Relaxed structures from a DFT study of interstitial N at the coincidence interface of RhAl(110) with O-terminated α-quartz SiO2(0001)

They can include metastable forms and reference structures, such as a clean host or a free molecule. Learned potentials proposed many of the starting structures, and made any amorphous part.

A periodic cell (Al61NO72Rh61Si30), relaxed in r2SCAN with the first 38 atoms held:
225
Lattice="0 8.4245 0 -14.8926 0 0 0.5693 0.2004 23.4122" pbc="T T T"
Al -10.177 3.389 0.026
Al -4.3 7.672 0.021
Rh -2.67 1.131 0.125
Al -13.15 7.569 0.123
Rh -14.691 1.071 0.217
Rh -8.863 1.084 0.192
Rh -11.723 1.167 0.22
Rh -5.828 1.233 0.186
Rh -11.788 5.259 0.218
Rh -14.634 5.407 0.199
Rh -8.808 5.444 0.193
Rh -5.75 5.397 0.224
Rh -2.781 5.425 0.198
Si -7.641 7.001 20.704
Si -2.621 7.114 20.727
Si -10.2 2.523 20.787
Si -0.187 2.791 20.788
Si -5.125 2.963 20.756
Si -12.622 6.789 20.821
O -1.437 8.027 21.31
O -3.936 3.695 21.536
O -11.61 2.44 21.59
O -14.025 6.661 21.62
O -8.972 6.839 21.62
O -6.437 7.47 21.654
O -1.427 2.673 21.831
O -6.325 2.757 21.832
O -9.073 2.814 21.922
O -14.063 3.468 21.922
O -3.625 6.866 21.979
O -11.574 7.216 22.04
Al -0.347 7.653 22.608
Al -12.498 3.417 22.828
Al -9.851 7.687 22.899
Al -3.614 3.521 23.243
Al -6.742 3.625 23.315
Al -0.682 3.595 23.274
Al -6.664 7.776 23.361
Al -1.295 1.244 2.138
Al -7.288 1.263 2.132
Al -4.266 1.272 2.077
Rh -2.781 3.342 2.103
Rh -14.7 3.367 2.122
Al -7.264 5.486 2.125
Al -4.272 5.469 2.148
Al -1.303 5.472 2.111
Al -13.209 1.264 2.164
Al -10.234 1.252 2.172
Rh -11.716 3.348 2.179
Rh -8.729 3.377 2.156
Rh -5.771 3.373 2.15
Al -13.206 5.452 2.19
Al -10.239 5.48 2.164
Rh -14.714 7.542 2.178
Rh -11.692 7.568 2.181
Rh -8.743 7.583 2.179
Rh -5.769 7.599 2.154
Rh -2.8 7.598 2.156
Rh -14.703 1.258 4.237
Rh -5.778 1.274 4.244
Rh -2.801 1.282 4.233
Al -13.213 3.364 4.206
Al -10.241 3.374 4.218
Al -7.256 3.379 4.217
Al -4.288 3.369 4.183
Al -1.298 3.367 4.169
Rh -2.796 5.465 4.228
Al -13.213 7.577 4.198
Al -10.216 7.584 4.244
Al -7.277 7.591 4.211
Al -4.283 7.593 4.189
Al -1.313 7.576 4.202
Rh -11.722 1.266 4.28
Rh -8.751 1.287 4.275
Rh -14.711 5.473 4.258
Rh -11.72 5.482 4.276
Rh -8.744 5.481 4.273
Rh -5.779 5.494 4.254
Al -4.307 1.272 6.341
Al -1.31 1.265 6.319
Rh -14.709 3.37 6.285
Rh -11.725 3.384 6.33
Rh -8.76 3.39 6.34
Rh -5.792 3.388 6.319
Rh -2.81 3.377 6.282
Al -4.299 5.486 6.341
Al -1.315 5.48 6.342
Rh -14.703 7.588 6.291
Rh -11.728 7.59 6.326
Rh -8.748 7.599 6.348
Rh -5.797 7.598 6.318
Rh -2.817 7.588 6.268
Al -13.215 1.267 6.363
Al -10.237 1.276 6.397
Al -7.272 1.275 6.379
Al -13.217 5.48 6.367
Al -10.238 5.484 6.388
Al -7.272 5.494 6.386
Rh -2.811 1.26 8.348
Al -1.307 3.378 8.333
Al -1.314 7.577 8.325
Rh 0.184 1.249 8.392
Rh -11.733 1.286 8.434
Rh -5.79 1.271 8.438
Al -13.227 3.378 8.397
Al -7.297 3.385 8.432
Al -4.336 3.385 8.387
Rh -11.732 5.467 8.45
Rh -8.754 5.51 8.446
Rh -2.835 5.494 8.351
Rh 0.199 5.496 8.389
Al -13.22 7.597 8.408
Al -10.269 7.595 8.441
Al -4.352 7.603 8.394
Rh -8.756 1.268 8.455
Al -10.252 3.382 8.482
Rh -5.793 5.504 8.454
Al -7.253 7.61 8.517
Rh -2.856 3.446 10.294
Rh 0.113 3.429 10.295
Rh -2.775 7.435 10.32
Rh -11.826 3.265 10.41
Rh -8.76 3.338 10.392
Rh -5.798 3.312 10.398
Rh 0.041 7.437 10.404
Rh -11.823 7.543 10.366
Rh -8.818 7.536 10.406
Rh -5.704 7.597 10.528
Al -4.217 1.277 10.637
Rh -1.369 1.389 10.646
Al -10.299 1.304 10.715
Al -7.297 5.566 10.665
Al -13.341 1.246 10.759
Al -13.239 5.452 10.768
Al -10.229 5.467 10.765
Al -4.302 5.478 10.838
Al -7.217 1.26 10.903
Al -1.373 5.326 10.868
N -1.445 8.229 11.525
O -9.851 0.299 12.133
O -12.666 4.487 12.196
O -7.051 4.637 12.179
O -13.464 1.099 12.478
O -3.987 1.367 12.497
O -10.375 5.625 12.511
O -7.577 1.42 12.633
Al -3.91 3.227 12.611
O -4.545 5.066 12.66
O -1.447 5.591 12.739
O -5.373 7.579 12.783
Al -1.466 7.345 13.086
Si -8.759 0.566 13.326
Si -11.495 4.796 13.313
Si -6.011 4.787 13.393
Si -4.427 0.162 13.517
O -2.554 3.327 13.666
Si -13.816 0.441 13.884
O -10.787 3.467 13.923
O -8.145 7.613 13.925
O -0.029 7.702 13.855
O -5.405 3.304 13.959
Si -1.624 4.55 14.015
O -2.944 7.795 14.095
O -0.197 4.046 14.546
O -12.501 8.167 14.527
O -9.528 1.277 14.563
O -12.205 5.54 14.559
O -6.712 5.511 14.648
O -4.872 0.929 14.878
O -14.396 1.534 14.916
O -2.281 5.513 15.148
Si -10.269 2.573 15.16
Si -7.661 6.748 15.181
Si -5.29 2.412 15.367
Si -12.55 6.836 15.439
Si -0.069 2.835 15.621
Si -2.76 6.971 15.593
O -6.727 2.414 16.04
O -8.976 6.297 16.018
O -11.556 2.223 16.079
O -9.193 3.301 16.143
O -13.982 6.665 16.177
O -4.191 6.931 16.241
O -6.737 7.557 16.237
O -1.527 2.562 16.266
O -4.151 3.055 16.31
O -1.598 7.655 16.456
O -11.464 7.015 16.6
O -13.933 3.277 16.769
Si -7.867 3.02 17.017
Si -9.968 6.922 17.14
Si -12.452 2.873 17.249
Si -2.789 2.931 17.195
Si -0.197 7.223 17.192
Si -5.446 7.362 17.174
O -7.366 4.417 17.635
O -9.532 8.411 17.575
O -11.798 4.24 17.784
O -5.131 0.351 17.878
O -2.505 4.333 17.954
O 0.327 8.546 17.954
O -8.08 1.999 18.247
O -0.498 6.036 18.234
O -2.959 1.761 18.287
O -5.587 6.186 18.255
O -12.563 1.796 18.45
O -10.014 6.017 18.488
Si -8.825 0.699 18.835
Si -6.466 4.973 18.855
Si -4.025 0.771 18.989
Si -11.017 4.882 19.032
Si -1.417 4.95 18.985
Si -13.576 0.719 19.082
O -5.537 3.79 19.421
O -0.464 3.765 19.545
O -3.287 7.845 19.451
O -7.8 8.085 19.506
O -12.694 7.961 19.727
O -10.15 3.751 19.751
O -9.888 1.157 19.975
O -12.106 5.449 20.104
O -7.369 5.544 20.052
O 0.441 1.423 20.243
O -4.705 1.48 20.249
O -2.134 5.657 20.227

A periodic cell (Al61NO72Rh61Si30), relaxed in r2SCAN with the first 38 atoms held:
225
Lattice="0 8.4245 0 -14.8926 0 0 0.5693 0.2004 23.4122" pbc="T T T"
Al -10.177 3.389 0.026
Al -4.3 7.672 0.021
Rh -2.67 1.131 0.125
Al -13.15 7.569 0.123
Rh -14.691 1.071 0.217
Rh -8.863 1.084 0.192
Rh -11.723 1.167 0.22
Rh -5.828 1.233 0.186
Rh -11.788 5.259 0.218
Rh -14.634 5.407 0.199
Rh -8.808 5.444 0.193
Rh -5.75 5.397 0.224
Rh -2.781 5.425 0.198
Si -7.641 7.001 20.704
Si -2.621 7.114 20.727
Si -10.2 2.523 20.787
Si -0.187 2.791 20.788
Si -5.125 2.963 20.756
Si -12.622 6.789 20.821
O -1.437 8.027 21.31
O -3.936 3.695 21.536
O -11.61 2.44 21.59
O -14.025 6.661 21.62
O -8.972 6.839 21.62
O -6.437 7.47 21.654
O -1.427 2.673 21.831
O -6.325 2.757 21.832
O -9.073 2.814 21.922
O -14.063 3.468 21.922
O -3.625 6.866 21.979
O -11.574 7.216 22.04
Al -0.347 7.653 22.608
Al -12.498 3.417 22.828
Al -9.851 7.687 22.899
Al -3.614 3.521 23.243
Al -6.742 3.625 23.315
Al -0.682 3.595 23.274
Al -6.664 7.776 23.361
Al -1.29 1.238 2.14
Al -7.281 1.26 2.135
Al -4.26 1.267 2.081
Rh -2.775 3.337 2.105
Rh -14.694 3.364 2.123
Al -7.257 5.483 2.129
Al -4.267 5.467 2.15
Al -1.299 5.469 2.113
Al -10.23 1.249 2.174
Al -13.204 1.258 2.168
Rh -11.708 3.346 2.184
Rh -8.721 3.375 2.159
Rh -5.763 3.371 2.153
Al -13.201 5.449 2.192
Al -10.233 5.477 2.168
Rh -14.707 7.538 2.183
Rh -11.684 7.563 2.183
Rh -8.734 7.581 2.186
Rh -5.763 7.596 2.158
Rh -2.796 7.595 2.158
Rh -14.697 1.251 4.241
Rh -2.791 1.273 4.242
Al -13.206 3.359 4.209
Al -10.229 3.371 4.223
Al -7.237 3.375 4.224
Al -4.277 3.363 4.189
Al -1.292 3.36 4.169
Rh -2.787 5.461 4.232
Al -13.204 7.573 4.205
Al -7.259 7.588 4.219
Al -4.268 7.586 4.201
Al -1.309 7.57 4.209
Rh -11.711 1.258 4.285
Rh -8.737 1.285 4.28
Rh -5.764 1.268 4.252
Rh -14.703 5.467 4.262
Rh -11.71 5.48 4.285
Rh -8.731 5.478 4.28
Rh -5.764 5.489 4.262
Al -10.207 7.581 4.252
Al -1.303 1.253 6.341
Rh -14.708 3.36 6.281
Rh -11.712 3.37 6.323
Rh -8.732 3.387 6.342
Rh -5.766 3.381 6.333
Rh -2.797 3.366 6.285
Al -1.314 5.471 6.348
Rh -14.7 7.58 6.297
Rh -11.719 7.595 6.349
Rh -8.728 7.597 6.349
Rh -5.77 7.59 6.331
Rh -2.799 7.576 6.294
Al -13.215 1.265 6.368
Al -10.212 1.275 6.403
Al -7.243 1.269 6.392
Al -4.29 1.263 6.359
Al -13.203 5.472 6.37
Al -10.226 5.478 6.394
Al -7.244 5.489 6.392
Al -4.277 5.476 6.361
Rh -2.795 1.233 8.374
Rh -11.733 1.337 8.432
Rh 0.186 1.252 8.409
Al -1.316 3.344 8.351
Al -13.258 3.391 8.386
Al -7.251 3.373 8.439
Al -4.281 3.368 8.418
Rh -8.721 5.508 8.448
Rh -2.802 5.473 8.383
Rh 0.182 5.47 8.376
Al -13.254 7.574 8.41
Al -10.225 7.586 8.431
Al -4.32 7.575 8.439
Al -1.282 7.586 8.393
Rh -8.732 1.269 8.463
Rh -5.756 1.259 8.456
Al -10.201 3.394 8.468
Rh -11.722 5.451 8.459
Rh -5.763 5.495 8.47
Al -7.221 7.61 8.517
Rh 0.081 3.433 10.308
Rh -11.811 7.508 10.311
Rh -11.817 3.285 10.357
Rh -8.705 3.339 10.396
Rh -5.732 3.312 10.409
Rh -2.813 3.422 10.355
Rh 0.13 7.418 10.407
Rh -8.77 7.529 10.408
Rh -2.75 7.464 10.36
Rh -5.701 7.6 10.549
N -11.852 1.169 10.609
Al -4.101 1.218 10.698
Rh -1.373 1.242 10.69
Al -10.228 5.49 10.744
Al -7.259 5.563 10.677
Al -10.052 1.306 10.831
Al -1.358 5.396 10.84
Al -13.207 5.458 10.76
Al -13.653 1.219 10.95
Al -4.263 5.51 10.885
Al -7.138 1.285 10.966
O -12.606 4.448 12.14
O -9.674 0.233 12.189
O -7.091 4.653 12.21
O -4.091 1.399 12.548
O -10.312 5.573 12.496
O -13.741 1.562 12.643
Al -1.72 7.467 12.594
O -7.47 1.453 12.709
Al -3.986 3.23 12.664
O -4.582 5.065 12.684
O -1.425 5.617 12.692
O -5.469 7.585 12.774
Si -11.463 4.78 13.285
Si -8.643 0.581 13.4
Si -6.05 4.791 13.422
Si -4.514 0.153 13.527
O -0.328 7.936 13.451
O -2.536 3.348 13.569
Si -14.067 0.555 13.834
O -10.78 3.455 13.923
O -5.433 3.311 13.992
Si -1.609 4.577 13.953
O -8.055 7.639 14.01
O -3.034 7.782 13.985
O -12.742 8.139 14.285
O -0.212 3.983 14.499
O -12.208 5.561 14.488
O -9.493 1.294 14.585
O -6.738 5.48 14.7
O -4.951 0.908 14.901
O 0.321 1.392 15.12
O -2.298 5.494 15.104
Si -10.285 2.568 15.172
Si -7.666 6.721 15.252
Si -12.625 6.887 15.296
Si -5.357 2.394 15.389
Si -2.763 6.979 15.468
Si -0.149 2.824 15.639
O -11.604 2.204 16.042
O -6.808 2.403 16.03
O -9.032 6.3 16.017
O -14.048 6.701 16.053
O -9.256 3.312 16.193
O -4.182 6.942 16.181
O -1.617 2.659 16.277
O -6.755 7.496 16.332
O -4.24 3.043 16.351
O -11.511 7.161 16.427
O -1.622 7.678 16.356
O -13.977 3.288 16.748
Si -7.911 3.026 17.038
Si -10.062 6.964 17.083
Si -0.25 7.21 17.115
Si -12.506 2.844 17.218
Si -2.87 2.955 17.227
Si -5.401 7.325 17.177
O -7.375 4.421 17.637
O -9.578 8.423 17.571
O -11.85 4.197 17.787
O -5.128 0.321 17.889
O -2.608 4.335 18.026
O 0.273 8.477 17.972
O -0.554 5.98 18.114
O -2.978 1.756 18.295
O -8.104 2.001 18.265
O -5.512 6.135 18.251
O -12.616 1.747 18.397
O -10.159 6.047 18.42
Si -8.85 0.691 18.832
Si -6.451 4.968 18.846
Si -4.033 0.761 18.999
Si -11.07 4.864 19.019
Si -1.439 4.942 18.969
Si -13.617 0.684 19.066
O -5.55 3.766 19.417
O -0.476 3.763 19.539
O -3.288 7.837 19.454
O -7.824 8.078 19.502
O -10.165 3.76 19.747
O -12.705 7.952 19.721
O -9.906 1.153 19.98
O -7.356 5.554 20.037
O -12.134 5.432 20.115
O 0.432 1.42 20.234
O -2.089 5.675 20.234
O -4.709 1.472 20.262

A periodic cell (Al61NO72Rh61Si30), relaxed in r2SCAN with the first 38 atoms held:
225
Lattice="0 8.4245 0 -14.8926 0 0 0.5693 0.2004 23.4122" pbc="T T T"
Al -10.177 3.389 0.026
Al -4.3 7.672 0.021
Rh -2.67 1.131 0.125
Al -13.15 7.569 0.123
Rh -14.691 1.071 0.217
Rh -8.863 1.084 0.192
Rh -11.723 1.167 0.22
Rh -5.828 1.233 0.186
Rh -11.788 5.259 0.218
Rh -14.634 5.407 0.199
Rh -8.808 5.444 0.193
Rh -5.75 5.397 0.224
Rh -2.781 5.425 0.198
Si -7.641 7.001 20.704
Si -2.621 7.114 20.727
Si -10.2 2.523 20.787
Si -0.187 2.791 20.788
Si -5.125 2.963 20.756
Si -12.622 6.789 20.821
O -1.437 8.027 21.31
O -3.936 3.695 21.536
O -11.61 2.44 21.59
O -14.025 6.661 21.62
O -8.972 6.839 21.62
O -6.437 7.47 21.654
O -1.427 2.673 21.831
O -6.325 2.757 21.832
O -9.073 2.814 21.922
O -14.063 3.468 21.922
O -3.625 6.866 21.979
O -11.574 7.216 22.04
Al -0.347 7.653 22.608
Al -12.498 3.417 22.828
Al -9.851 7.687 22.899
Al -3.614 3.521 23.243
Al -6.742 3.625 23.315
Al -0.682 3.595 23.274
Al -6.664 7.776 23.361
Al -1.29 1.236 2.142
Al -7.281 1.258 2.134
Al -4.259 1.266 2.08
Rh -2.773 3.335 2.105
Rh -14.694 3.36 2.127
Al -7.258 5.481 2.128
Al -4.266 5.465 2.149
Al -1.298 5.467 2.114
Al -10.23 1.247 2.174
Al -13.206 1.256 2.17
Rh -11.711 3.343 2.181
Rh -8.722 3.373 2.156
Rh -5.763 3.369 2.151
Al -13.201 5.446 2.191
Al -10.234 5.475 2.165
Rh -14.706 7.539 2.187
Rh -11.685 7.564 2.182
Rh -8.734 7.579 2.182
Rh -5.762 7.594 2.156
Rh -2.793 7.593 2.158
Rh -5.765 1.266 4.248
Rh -2.79 1.27 4.241
Al -13.205 3.355 4.214
Al -10.229 3.367 4.219
Al -7.243 3.372 4.219
Al -4.277 3.36 4.184
Al -1.29 3.358 4.176
Rh -2.785 5.458 4.231
Al -13.202 7.568 4.206
Al -10.206 7.576 4.245
Al -7.261 7.584 4.215
Al -4.27 7.584 4.196
Al -1.307 7.566 4.213
Rh -14.695 1.247 4.253
Rh -11.711 1.258 4.284
Rh -8.738 1.281 4.277
Rh -14.7 5.462 4.263
Rh -11.71 5.473 4.277
Rh -8.733 5.474 4.274
Rh -5.766 5.486 4.258
Al -1.3 1.25 6.347
Rh -14.697 3.36 6.295
Rh -11.706 3.373 6.329
Rh -8.741 3.382 6.34
Rh -5.775 3.378 6.324
Rh -2.804 3.361 6.279
Al -1.313 5.465 6.348
Rh -14.691 7.567 6.307
Rh -11.711 7.579 6.33
Rh -8.73 7.59 6.345
Rh -5.776 7.585 6.325
Rh -2.804 7.577 6.286
Al -13.203 1.252 6.372
Al -10.218 1.266 6.396
Al -7.249 1.265 6.385
Al -4.294 1.259 6.355
Al -13.195 5.467 6.375
Al -10.22 5.474 6.391
Al -7.251 5.485 6.388
Al -4.281 5.475 6.355
Al -1.335 3.33 8.343
Rh -2.809 1.237 8.377
Rh 0.202 1.241 8.415
Rh -11.704 1.272 8.43
Rh -5.77 1.254 8.444
Al -13.191 3.35 8.406
Al -7.269 3.372 8.434
Al -4.315 3.368 8.4
Rh -8.728 5.5 8.449
Rh -2.807 5.472 8.364
Rh 0.193 5.453 8.371
Al -13.189 7.574 8.431
Al -10.233 7.585 8.436
Al -4.332 7.574 8.434
Al -1.31 7.587 8.367
Rh -8.734 1.265 8.45
Al -10.223 3.373 8.483
Rh -11.707 5.458 8.456
Rh -5.771 5.494 8.468
Al -7.23 7.604 8.512
Rh -2.873 3.416 10.331
Rh 0.093 3.359 10.268
Rh 0.121 7.48 10.329
Rh -11.767 3.242 10.407
Rh -8.72 3.324 10.398
Rh -5.78 3.284 10.4
Rh -11.735 7.549 10.377
Rh -2.77 7.469 10.353
Rh -8.776 7.55 10.405
Rh -5.718 7.61 10.549
Al -4.093 1.216 10.721
Rh -1.34 1.246 10.669
Al -10.258 1.302 10.717
N 0.179 5.415 10.662
Al -7.27 5.563 10.665
Al -13.391 1.21 10.753
Al -10.139 5.474 10.789
Al -12.935 5.46 10.91
Al -4.336 5.503 10.861
Al -7.2 1.257 10.951
Al -1.609 5.369 11.003
O -9.863 0.307 12.152
O -7.12 4.639 12.194
O -12.498 4.386 12.262
O -13.393 1.372 12.476
O -10.275 5.641 12.54
O -4.096 1.428 12.565
Al -1.755 7.56 12.616
O -7.605 1.447 12.669
Al -3.974 3.263 12.658
O -4.628 5.079 12.672
O -1.563 5.712 12.801
O -5.483 7.621 12.781
Si -8.778 0.57 13.354
Si -11.359 4.786 13.367
Si -6.088 4.79 13.413
O -0.3 8.026 13.365
Si -4.531 0.184 13.541
O -2.577 3.396 13.64
Si -13.952 0.55 13.725
O -8.157 7.615 13.929
O -5.463 3.325 13.993
O -10.615 3.49 13.971
Si -1.683 4.644 14.038
O -3.042 7.835 14.019
O -12.724 8.076 14.302
O -0.255 4.09 14.544
O -9.544 1.235 14.621
O -12.124 5.528 14.586
O -6.785 5.502 14.674
O -4.981 0.93 14.91
O -14.467 1.526 14.905
Si -10.269 2.541 15.217
O -2.376 5.52 15.21
Si -7.719 6.75 15.202
Si -12.617 6.858 15.346
Si -5.358 2.421 15.394
Si -2.79 7.034 15.508
Si -0.136 2.848 15.587
O -11.635 2.225 16.024
O -9.067 6.327 16.002
O -6.795 2.427 16.063
O -14.063 6.671 16.055
O -1.592 2.58 16.238
O -4.208 7.029 16.21
O -4.213 3.053 16.331
O -9.264 3.246 16.277
O -6.795 7.536 16.273
O -1.61 7.72 16.356
O -11.545 7.189 16.502
O -13.999 3.264 16.75
Si -7.896 3.012 17.088
Si -10.072 6.98 17.101
Si -0.25 7.219 17.117
Si -12.519 2.856 17.218
Si -2.837 2.918 17.195
Si -5.467 7.366 17.167
O -9.575 8.44 17.582
O -7.402 4.424 17.668
O -11.867 4.216 17.781
O -5.194 0.341 17.919
O 0.307 8.493 17.942
O -2.558 4.29 18.003
O -0.568 6.009 18.131
O -5.567 6.159 18.224
O -2.986 1.717 18.257
O -8.056 1.987 18.319
O -12.601 1.765 18.408
O -10.144 6.045 18.428
Si -8.842 0.689 18.849
Si -6.458 4.975 18.856
Si -4.051 0.754 18.992
Si -11.07 4.866 19.014
Si -1.434 4.939 18.968
Si -13.605 0.693 19.061
O -5.537 3.782 19.418
O -0.457 3.78 19.55
O -3.305 7.833 19.456
O -7.822 8.058 19.494
O -10.173 3.749 19.734
O -12.705 7.956 19.724
O -9.899 1.145 19.995
O -12.129 5.434 20.115
O -7.349 5.545 20.063
O 0.425 1.421 20.222
O -2.11 5.669 20.223
O -4.697 1.479 20.262

A periodic cell (Al61NO72Rh61Si30), relaxed in r2SCAN with the first 38 atoms held:
225
Lattice="0 8.4245 0 -14.8926 0 0 0.5693 0.2004 23.4122" pbc="T T T"
Al -10.177 3.389 0.026
Al -4.3 7.672 0.021
Rh -2.67 1.131 0.125
Al -13.15 7.569 0.123
Rh -14.691 1.071 0.217
Rh -8.863 1.084 0.192
Rh -11.723 1.167 0.22
Rh -5.828 1.233 0.186
Rh -11.788 5.259 0.218
Rh -14.634 5.407 0.199
Rh -8.808 5.444 0.193
Rh -5.75 5.397 0.224
Rh -2.781 5.425 0.198
Si -7.641 7.001 20.704
Si -2.621 7.114 20.727
Si -10.2 2.523 20.787
Si -0.187 2.791 20.788
Si -5.125 2.963 20.756
Si -12.622 6.789 20.821
O -1.437 8.027 21.31
O -3.936 3.695 21.536
O -11.61 2.44 21.59
O -14.025 6.661 21.62
O -8.972 6.839 21.62
O -6.437 7.47 21.654
O -1.427 2.673 21.831
O -6.325 2.757 21.832
O -9.073 2.814 21.922
O -14.063 3.468 21.922
O -3.625 6.866 21.979
O -11.574 7.216 22.04
Al -0.347 7.653 22.608
Al -12.498 3.417 22.828
Al -9.851 7.687 22.899
Al -3.614 3.521 23.243
Al -6.742 3.625 23.315
Al -0.682 3.595 23.274
Al -6.664 7.776 23.361
Al -1.282 1.237 2.14
Al -7.274 1.258 2.135
Al -4.253 1.266 2.081
Rh -2.764 3.337 2.106
Rh -14.684 3.363 2.124
Al -7.252 5.481 2.129
Al -1.293 5.468 2.115
Al -10.224 1.247 2.173
Al -13.2 1.258 2.169
Rh -11.703 3.345 2.183
Rh -8.715 3.373 2.158
Rh -5.754 3.37 2.156
Al -13.195 5.448 2.193
Al -10.228 5.476 2.168
Al -4.259 5.464 2.152
Rh -14.698 7.538 2.187
Rh -11.678 7.564 2.181
Rh -8.727 7.579 2.185
Rh -5.753 7.592 2.161
Rh -2.785 7.592 2.159
Rh -14.681 1.25 4.25
Rh -5.751 1.267 4.249
Rh -2.771 1.27 4.24
Al -13.195 3.358 4.215
Al -10.222 3.369 4.222
Al -7.229 3.371 4.224
Al -4.26 3.359 4.19
Al -1.27 3.359 4.172
Rh -2.77 5.458 4.237
Al -13.19 7.57 4.208
Al -10.202 7.577 4.248
Al -7.25 7.584 4.218
Al -4.25 7.583 4.203
Al -1.289 7.567 4.214
Rh -11.701 1.26 4.285
Rh -8.729 1.281 4.277
Rh -14.687 5.466 4.268
Rh -11.7 5.476 4.282
Rh -8.721 5.474 4.279
Rh -5.752 5.482 4.269
Al -4.25 1.255 6.348
Al -1.274 1.251 6.346
Rh -14.677 3.362 6.304
Rh -11.7 3.376 6.336
Rh -8.731 3.384 6.339
Rh -5.749 3.364 6.339
Rh -2.762 3.362 6.281
Rh -14.67 7.576 6.314
Rh -11.705 7.584 6.34
Rh -8.725 7.591 6.347
Rh -5.757 7.595 6.318
Rh -2.765 7.573 6.294
Al -13.183 1.257 6.371
Al -10.211 1.268 6.4
Al -7.249 1.264 6.377
Al -13.191 5.474 6.384
Al -10.215 5.478 6.393
Al -7.233 5.485 6.394
Al -4.258 5.474 6.359
Al -1.277 5.469 6.359
Rh -14.653 1.245 8.41
Rh -5.744 1.204 8.423
Rh -2.754 1.225 8.381
Rh -11.7 1.277 8.439
Al -1.271 3.335 8.378
Al -13.2 3.371 8.425
Al -7.276 3.379 8.422
Al -4.205 3.363 8.379
Rh -14.675 5.476 8.419
Rh -2.758 5.472 8.371
Al -10.236 7.593 8.446
Al -4.269 7.551 8.407
Al -1.219 7.589 8.421
Rh -8.72 1.268 8.458
Al -10.224 3.373 8.475
Rh -11.704 5.467 8.459
Rh -8.729 5.501 8.451
Rh -5.741 5.495 8.458
Al -13.199 7.573 8.469
Al -7.245 7.576 8.488
Rh -5.671 3.391 10.287
Rh 0.137 3.405 10.34
Rh -2.715 7.431 10.345
Rh -11.767 3.279 10.405
Rh -8.731 3.356 10.393
Rh -2.775 3.456 10.367
Rh -11.741 7.547 10.396
Rh -8.772 7.546 10.404
Rh 0.198 7.436 10.485
Rh -5.696 7.56 10.495
N -5.65 1.328 10.56
Al -13.29 1.234 10.729
Rh -1.292 1.24 10.675
Al -10.275 1.304 10.716
Al -7.231 5.526 10.693
Al -3.827 1.2 10.839
Al -13.194 5.441 10.776
Al -10.188 5.479 10.78
Al -1.298 5.394 10.877
Al -4.274 5.507 10.908
Al -7.41 1.306 11.042
O -9.877 0.298 12.156
O -12.632 4.475 12.191
O -7.21 4.773 12.305
O -13.373 1.488 12.456
O -10.374 5.661 12.52
Al -1.775 7.49 12.584
O -3.973 1.456 12.653
Al -3.991 3.295 12.707
O -4.627 5.105 12.718
O -1.4 5.679 12.74
O -7.667 1.475 12.771
O -5.445 7.655 12.785
O -0.226 8.048 13.064
Si -11.479 4.805 13.314
Si -8.836 0.562 13.4
Si -6.102 4.834 13.449
Si -4.497 0.203 13.562
Si -13.948 0.579 13.636
O -2.54 3.432 13.6
O -10.75 3.49 13.926
O -5.477 3.333 13.993
Si -1.603 4.642 13.993
O -8.191 7.614 13.966
O -2.999 7.823 14.019
O -12.746 8.098 14.249
O -0.212 4.037 14.537
O -9.65 1.228 14.63
O -12.217 5.537 14.554
O 0.299 1.437 14.846
O -6.744 5.528 14.752
O -4.965 0.936 14.934
Si -10.339 2.572 15.183
O -2.291 5.54 15.155
Si -7.723 6.758 15.236
Si -12.654 6.886 15.307
Si -5.382 2.426 15.398
Si -2.784 7.016 15.507
Si -0.182 2.779 15.567
O -11.679 2.242 16.023
O -6.83 2.425 16.042
O -9.071 6.318 16.027
O -14.104 6.728 16.015
O -1.653 2.559 16.193
O -9.295 3.278 16.213
O -4.222 6.981 16.172
O -4.252 3.077 16.346
O -6.809 7.57 16.298
O -1.646 7.72 16.396
O -11.564 7.191 16.452
O -14.061 3.15 16.757
Si -7.943 3.017 17.053
Si -10.107 6.972 17.092
Si -0.263 7.233 17.124
Si -12.561 2.837 17.23
Si -2.862 2.93 17.186
Si -5.462 7.354 17.154
O -9.621 8.423 17.597
O -7.428 4.411 17.665
O -11.952 4.216 17.792
O -5.162 0.326 17.9
O 0.297 8.504 17.948
O -2.539 4.306 17.97
O -0.538 6.004 18.129
O -5.573 6.141 18.203
O -2.994 1.745 18.267
O -8.114 1.982 18.275
O -12.591 1.751 18.423
O -10.202 6.027 18.409
Si -8.864 0.679 18.845
Si -6.472 4.964 18.844
Si -4.045 0.758 18.991
Si -11.113 4.848 19.011
Si -1.425 4.941 18.958
Si -13.608 0.689 19.07
O -5.547 3.779 19.416
O -0.459 3.775 19.545
O -3.295 7.841 19.455
O -7.828 8.062 19.491
O -10.198 3.732 19.711
O -12.707 7.943 19.714
O -9.901 1.139 20.007
O -12.144 5.42 20.133
O -7.355 5.549 20.051
O 0.427 1.418 20.23
O -2.111 5.672 20.206
O -4.707 1.477 20.257
